Relaxed structures from a DFT study of the reaction Si-C + NH3 → Si-NH2 + H-C of one molecule with one Si-C bond in amorphous silicon oxycarbide with 9% C and no H (modelled as Si42C10O64)

They can include metastable forms, forms that only their symmetry keeps from distorting, and reference structures, such as a clean host or a free molecule. Many lattices were held, and may come from another functional. Learned potentials proposed many of the starting structures, and made any amorphous part.

A cell of the film with the gas or its products, at a minimum along the reaction's path (10 C, 3 H, 1 N, 64 O and 42 Si atoms), relaxed in r2SCAN+rVV10:
120
Lattice="11.5211 0.0333 0.2848 0.0338 11.5168 0.5109 0.2905 0.5199 11.7174" pbc="T T T"
O 0.274 8.846 0.512
Si 11.057 0.731 0.635
Si 7.958 7.433 0.655
O 4.854 2.63 0.904
C 4.297 5.507 0.896
O 7.012 4.534 1.286
O 9.717 1.328 1.352
Si 0.415 3.343 1.531
O 1.624 4.468 1.466
O 11.368 6.439 1.463
O 6.635 7.094 1.54
O 2.705 1.251 1.635
Si 9.97 5.6 1.611
O 8.792 8.444 1.637
Si 5.947 5.667 1.802
O 10.472 4.104 1.971
Si 0.544 9.3 2.036
Si 3.976 2.132 2.155
Si 2.964 5.129 2.175
C 0.261 11.126 2.212
O 7.395 1.355 2.364
Si 1.479 0.659 2.563
O 2.003 8.861 2.569
Si 8.914 1.029 2.699
O 9.269 6.25 2.922
O 4.859 1.111 3.055
C 0.754 2.323 3.115
O 2.613 6.446 3.103
Si 9.217 7.878 3.124
C 3.586 3.667 3.2
O 5.642 5.553 3.397
Si 6.323 1.573 3.536
C 10.774 8.683 3.645
O 9.074 10.972 3.635
Si 2.495 7.926 3.802
O 6.329 3.131 3.88
Si 10.586 10.486 3.877
O 9.545 1.75 4.014
Si 2.097 3.2 4.132
Si 5.142 4.18 4.111
O 2.184 11.206 4.218
O 8.133 8.042 4.311
O 3.929 8.55 4.299
Si 10.892 2.364 4.654
O 1.403 4.564 4.711
O 6.819 0.787 4.821
O 10.432 3.854 5.141
O 2.552 2.194 5.338
Si 1.364 10.336 5.344
O 11.312 10.825 5.303
Si 11.211 8.004 5.358
C 1.442 8.419 5.362
O 11.006 6.391 5.452
O 5.1 4.33 5.724
Si 11.505 4.895 5.738
O 3.627 6.468 5.711
O 5.926 7.686 5.701
Si 4.359 7.944 5.741
Si 7.409 8.268 5.714
O 11.559 1.703 6.024
O 7.358 9.849 5.985
Si 1.55 1.347 6.292
Si 6.582 11.183 6.417
O 4.985 10.891 6.465
Si 4.188 5.26 6.646
O 10.352 8.619 6.631
C 1.937 11.053 6.913
O 0.265 4.557 7.027
O 8.109 7.548 6.994
O 2.969 4.39 7.204
Si 1.884 8.041 7.22
C 3.695 8.609 7.404
Si 3.717 10.547 7.422
O 1.831 1.745 7.847
O 5.008 6.024 7.822
O 1.669 6.543 7.832
Si 9.286 8.308 7.827
O 7.244 11.723 7.783
Si 1.592 4.91 7.891
O 0.876 8.937 8.194
Si 0.916 10.54 8.413
O 8.728 9.653 8.547
Si 4.635 7.434 8.567
O 3.97 11.559 8.722
H 8.912 5.106 8.804
Si 2.646 0.775 8.909
H 7.514 5.964 8.933
O 11.054 11.412 8.909
H 7.465 4.34 9.011
O 9.807 7.282 8.963
O 6.03 8.106 9.075
Si 7.852 10.938 9.056
O 1.584 4.146 9.298
N 8.019 5.149 9.295
O 10.481 2.428 9.525
Si 10.304 0.798 9.575
O 1.762 10.973 9.751
O 3.843 6.949 9.895
O 6.517 10.533 9.913
O 8.774 11.925 9.937
O 10.784 5.07 10.061
O 2.828 1.757 10.155
Si 10.365 6.63 10.35
Si 6.252 9.025 10.413
Si 2.166 3.23 10.51
Si 10.552 3.578 10.717
O 11.727 7.474 10.674
O 6.3 4.645 10.829
O 3.499 4.084 10.912
O 7.685 8.668 11.051
O 9.016 3.695 11.332
Si 7.922 4.944 11.407
O 4.983 8.713 11.391
Si 4 7.377 11.464
O 10.935 11.917 11.545
C 0.576 2.948 11.572
Si 4.902 4.442 11.654
C 9.191 6.464 11.789
Si 0.879 7.836 11.794
O 2.475 7.7 11.881

A cell of the film with the gas or its products, at a minimum along the reaction's path (10 C, 3 H, 1 N, 64 O and 42 Si atoms), relaxed in r2SCAN+rVV10:
120
Lattice="11.5211 0.0333 0.2848 0.0338 11.5168 0.5109 0.2905 0.5199 11.7174" pbc="T T T"
O 0.282 8.866 0.48
Si 10.975 0.738 0.609
O 6.961 4.455 0.723
Si 8.057 7.516 0.673
C 4.318 5.391 0.753
O 4.792 2.551 0.921
O 9.635 1.334 1.323
O 1.656 4.431 1.44
O 0.144 6.518 1.373
O 6.75 6.927 1.433
Si 0.413 3.345 1.499
Si 6.003 5.514 1.538
O 2.649 1.23 1.61
Si 10.236 5.782 1.736
O 8.67 8.567 1.764
O 10.54 4.216 1.976
Si 0.502 9.313 2.027
Si 3.009 5.092 2.119
Si 3.923 2.068 2.175
C 0.201 11.142 2.188
O 7.332 1.359 2.326
Si 1.424 0.656 2.542
O 1.962 8.857 2.559
Si 8.853 1.04 2.685
O 4.797 1.018 3.05
O 9.388 6.343 2.99
O 2.733 6.445 3.029
C 0.724 2.326 3.089
O 5.837 5.28 3.136
C 3.586 3.637 3.184
Si 9.185 7.955 3.198
Si 6.272 1.439 3.531
O 9.041 10.994 3.648
C 10.757 8.734 3.659
Si 2.514 7.913 3.759
Si 10.56 10.525 3.88
O 9.502 1.788 3.976
O 6.271 2.943 4.043
Si 5.178 4.109 4.049
Si 2.072 3.212 4.103
O 2.155 11.202 4.179
O 3.946 8.551 4.266
O 8.135 8.03 4.411
Si 10.856 2.382 4.624
O 1.386 4.596 4.64
O 6.866 0.547 4.695
O 10.414 3.88 5.097
O 2.506 2.21 5.32
C 1.447 8.416 5.33
Si 1.352 10.333 5.316
O 11.302 10.854 5.3
O 10.997 6.413 5.441
Si 11.205 8.025 5.352
O 5.129 4.461 5.626
Si 11.493 4.913 5.691
O 3.568 6.5 5.702
O 5.918 7.576 5.696
Si 4.362 7.946 5.714
Si 7.397 8.17 5.818
O 11.517 1.718 5.997
O 7.263 9.726 6.153
Si 1.506 1.348 6.265
O 4.936 10.948 6.439
Si 6.548 11.123 6.427
Si 4.19 5.292 6.604
O 10.342 8.639 6.62
C 1.913 11.053 6.883
O 0.282 4.544 6.963
O 8.151 7.477 7.08
O 2.999 4.38 7.17
Si 1.896 8.022 7.18
C 3.7 8.63 7.366
Si 3.688 10.559 7.4
O 1.798 1.727 7.821
Si 1.603 4.89 7.833
O 4.995 6.051 7.794
O 1.681 6.524 7.795
O 7.208 11.737 7.759
Si 9.324 8.316 7.86
O 0.884 8.907 8.16
Si 0.896 10.509 8.371
Si 4.647 7.475 8.529
O 8.729 9.67 8.535
O 3.938 11.55 8.717
Si 2.595 0.746 8.886
O 11.032 11.372 8.867
H 6.992 5.717 8.996
O 9.99 7.405 9.021
O 6.039 8.153 9.027
Si 7.849 10.96 9.026
H 8.635 5.532 9.083
O 1.513 4.109 9.227
O 8.732 0.457 9.366
O 10.555 2.409 9.415
Si 10.304 0.794 9.514
N 7.773 5.503 9.607
O 1.726 10.935 9.716
O 3.846 6.992 9.853
O 6.55 10.534 9.922
O 10.695 5.085 10.054
O 2.708 1.712 10.151
Si 10.539 6.685 10.372
O 0.477 7.309 10.445
Si 6.343 9.005 10.389
Si 2 3.169 10.461
O 5.948 4.007 10.503
Si 10.472 3.557 10.603
Si 7.499 4.43 10.881
O 3.267 4.015 10.983
O 7.787 8.686 11.034
O 8.876 3.545 11.059
Si 4.087 7.358 11.42
O 5.124 8.641 11.405
C 0.456 2.949 11.536
O 10.882 11.922 11.509
Si 4.736 4.242 11.565
Si 1.05 7.871 11.841
H 8.9 5.896 11.873
C 9.576 6.746 11.939
O 2.643 7.84 11.929

A cell of the film after the reaction (10 C, 3 H, 1 N, 64 O and 42 Si atoms), relaxed in r2SCAN+rVV10:
120
Lattice="11.5211 0.0333 0.2848 0.0338 11.5168 0.5109 0.2905 0.5199 11.7174" pbc="T T T"
O 0.282 8.864 0.48
Si 10.976 0.735 0.609
O 6.957 4.451 0.742
Si 8.059 7.517 0.669
C 4.317 5.388 0.751
O 4.791 2.545 0.927
O 9.631 1.325 1.322
O 1.655 4.429 1.435
O 0.144 6.515 1.369
O 6.75 6.931 1.426
Si 0.412 3.343 1.497
Si 5.997 5.522 1.542
O 2.65 1.228 1.614
Si 10.235 5.78 1.733
O 8.673 8.566 1.761
O 10.539 4.213 1.971
Si 0.502 9.311 2.026
Si 3.006 5.091 2.116
Si 3.922 2.069 2.182
C 0.202 11.14 2.189
O 7.328 1.327 2.326
Si 1.424 0.654 2.543
O 1.962 8.857 2.558
Si 8.852 1.029 2.684
O 9.389 6.341 2.987
O 2.727 6.444 3.025
O 4.793 1.026 3.068
C 0.723 2.325 3.089
O 5.811 5.32 3.145
C 3.583 3.64 3.184
Si 9.187 7.952 3.195
Si 6.273 1.454 3.53
C 10.759 8.729 3.658
O 9.042 10.985 3.656
Si 2.514 7.911 3.756
Si 10.562 10.52 3.882
O 9.5 1.786 3.971
O 6.288 2.978 3.983
Si 5.176 4.123 4.042
Si 2.07 3.214 4.103
O 2.155 11.2 4.18
O 3.945 8.549 4.263
O 8.134 8.027 4.404
Si 10.853 2.379 4.622
O 1.382 4.598 4.638
O 6.858 0.602 4.728
O 10.411 3.877 5.095
O 2.502 2.211 5.32
C 1.447 8.411 5.328
Si 1.354 10.329 5.316
O 11.303 10.849 5.301
O 10.992 6.41 5.444
Si 11.205 8.021 5.351
O 5.133 4.443 5.627
Si 11.49 4.911 5.691
O 3.582 6.493 5.693
O 5.92 7.601 5.704
Si 4.361 7.947 5.712
Si 7.402 8.189 5.812
O 11.514 1.714 5.995
O 7.287 9.752 6.125
Si 1.504 1.345 6.263
O 4.944 10.934 6.44
Si 6.553 11.135 6.43
Si 4.196 5.286 6.601
O 10.345 8.64 6.62
C 1.914 11.051 6.882
O 0.282 4.539 6.962
O 8.149 7.492 7.077
O 3.002 4.379 7.168
Si 1.895 8.019 7.179
C 3.697 8.625 7.365
Si 3.69 10.555 7.399
O 1.796 1.724 7.82
Si 1.604 4.886 7.831
O 5 6.048 7.79
O 1.681 6.52 7.792
O 7.207 11.737 7.77
Si 9.326 8.319 7.859
O 0.882 8.905 8.158
Si 0.897 10.506 8.37
Si 4.648 7.471 8.525
O 8.731 9.672 8.537
O 3.939 11.549 8.714
Si 2.596 0.743 8.884
O 11.034 11.372 8.867
H 6.979 5.718 9.021
O 9.991 7.403 9.018
O 6.038 8.155 9.022
Si 7.849 10.959 9.033
H 8.623 5.556 9.106
O 1.516 4.107 9.226
O 8.734 0.456 9.374
O 10.552 2.408 9.419
Si 10.305 0.792 9.516
N 7.763 5.519 9.633
O 1.729 10.93 9.714
O 3.848 6.987 9.848
O 6.548 10.533 9.926
O 2.707 1.707 10.149
O 10.697 5.083 10.055
Si 10.542 6.685 10.37
O 0.48 7.309 10.442
Si 6.343 9.002 10.387
Si 2.001 3.165 10.46
O 5.954 3.995 10.513
Si 10.472 3.557 10.607
Si 7.499 4.43 10.899
O 3.27 4.009 10.982
O 7.789 8.687 11.03
O 8.878 3.549 11.069
Si 4.086 7.354 11.416
O 5.124 8.636 11.403
C 0.457 2.946 11.536
O 10.889 11.918 11.509
Si 4.737 4.236 11.569
Si 1.051 7.87 11.839
H 8.902 5.898 11.864
C 9.577 6.747 11.936
O 2.643 7.837 11.925

A cell of the film with the gas or its products, at a minimum along the reaction's path (10 C, 3 H, 1 N, 64 O and 42 Si atoms), relaxed in r2SCAN+rVV10:
120
Lattice="11.4653 -0.0098 0.0348 -0.0104 11.7536 -0.1837 0.0364 -0.1831 11.8966" pbc="T T T"
Si 0.818 6.234 -0.028
O 1.025 7.843 -0.04
Si 11.237 8.868 -0.021
Si 8.081 8.546 0.145
O 3.263 0.475 0.345
N 10.533 1.112 0.29
H 0.015 1.511 0.317
Si 5.274 9.417 0.292
Si 2.495 3.922 0.371
Si 5.505 3.893 0.638
O 9.193 5.375 0.56
O 0.193 10.273 0.624
O 1.059 3.298 0.85
Si 8.645 3.904 0.983
C 9.751 8.205 0.978
O 3.883 9.18 1.143
C 6.879 9.447 1.245
C 3.828 3.876 1.64
Si 9.931 6.419 1.568
C 7.796 1.096 1.682
C 0.226 5.857 1.704
C 6.964 4.014 1.813
Si 3.124 0.086 1.933
Si 0.106 3.95 2.036
O 4.072 6.73 1.98
Si 7.49 11.122 2.034
C 9.907 3.2 2.119
Si 9.901 1.284 2.228
Si 0.427 10.736 2.167
O 9.095 10.746 2.159
O 4.583 11.37 2.229
O 2.032 10.781 2.316
O 11.348 0.459 2.477
O 6.755 6.798 2.516
Si 3.709 8.242 2.459
Si 9.597 9.24 2.555
O 2.797 1.456 2.679
Si 6.906 2.39 2.761
Si 3.842 5.349 2.798
Si 6.824 8.395 2.758
O 2.107 8.058 2.905
Si 3.841 2.615 3.067
O 9.306 6.167 3.062
O 11.099 9.597 3.128
O 5.366 2.068 3.226
Si 6.683 5.305 3.163
Si 1.18 6.672 3.174
O 0.791 3.53 3.465
O 8.336 8.682 3.451
O 6.744 11.206 3.527
O 5.167 4.967 3.634
C 5.207 8.9 3.578
Si 5.177 10.733 3.593
Si 9.372 3.033 3.917
O 9.791 1.467 3.969
C 2.445 5.632 4.02
O 7.743 2.852 4.088
O 11.458 6.675 4.359
O 3.186 3.096 4.504
Si 10.026 5.916 4.512
Si 1.831 4.01 4.609
O 7.373 5.376 4.633
O 9.961 4.292 4.793
O 4.169 11.185 4.789
O 4.542 6.94 5.173
Si 5.456 8.23 5.279
Si 3.032 6.558 5.503
O 9.293 6.641 5.751
O 6.917 7.727 5.752
Si 7.704 6.318 5.897
O 2.091 7.852 5.921
O 1.08 4.069 6.066
Si 4.097 10.607 6.306
O 4.943 9.233 6.42
O 3.337 5.722 6.875
O 2.625 10.25 6.886
O 4.938 -0.072 7.312
O 7.434 5.535 7.27
Si 1.935 8.815 7.252
Si 0.836 4.443 7.633
O 0.428 9.151 7.762
O 1.204 5.986 8.066
O 10.776 4.541 8.225
Si 2.78 6.335 8.277
O 2.797 7.959 8.395
O 1.829 3.468 8.489
Si 5.708 -0.002 8.701
O 6.538 1.379 8.733
O 10.265 7.316 8.672
O 9.428 10.042 8.653
Si 10.629 8.897 8.812
O 6.785 10.57 8.802
O 4.497 3.031 8.873
Si 7.399 5.287 8.862
O 6.941 3.814 9.296
Si 10.373 5.786 9.265
Si 3.155 3.74 9.395
O 3.393 5.377 9.421
O 6.308 6.337 9.446
Si 5.916 2.621 9.571
O 8.829 5.462 9.582
Si 8.173 10.486 9.659
O 4.466 0.144 9.761
O 11.061 9.116 10.348
O 11.312 5.714 10.628
O 8.202 9.233 10.68
O 8.201 0.132 10.76
O 2.944 3.057 10.858
Si 6.037 6.541 11.028
O 5.198 7.932 11.184
Si 4.675 0.394 11.352
C 5.8 2.01 11.407
H 10.075 1.469 11.475
O 5.399 10.713 11.519
O 8.505 2.72 11.565
O 5.49 5.1 11.611
O 7.458 6.919 11.714
Si 7.589 1.342 11.77
O 2.265 5.287 11.795
H 10.671 -0.041 11.88
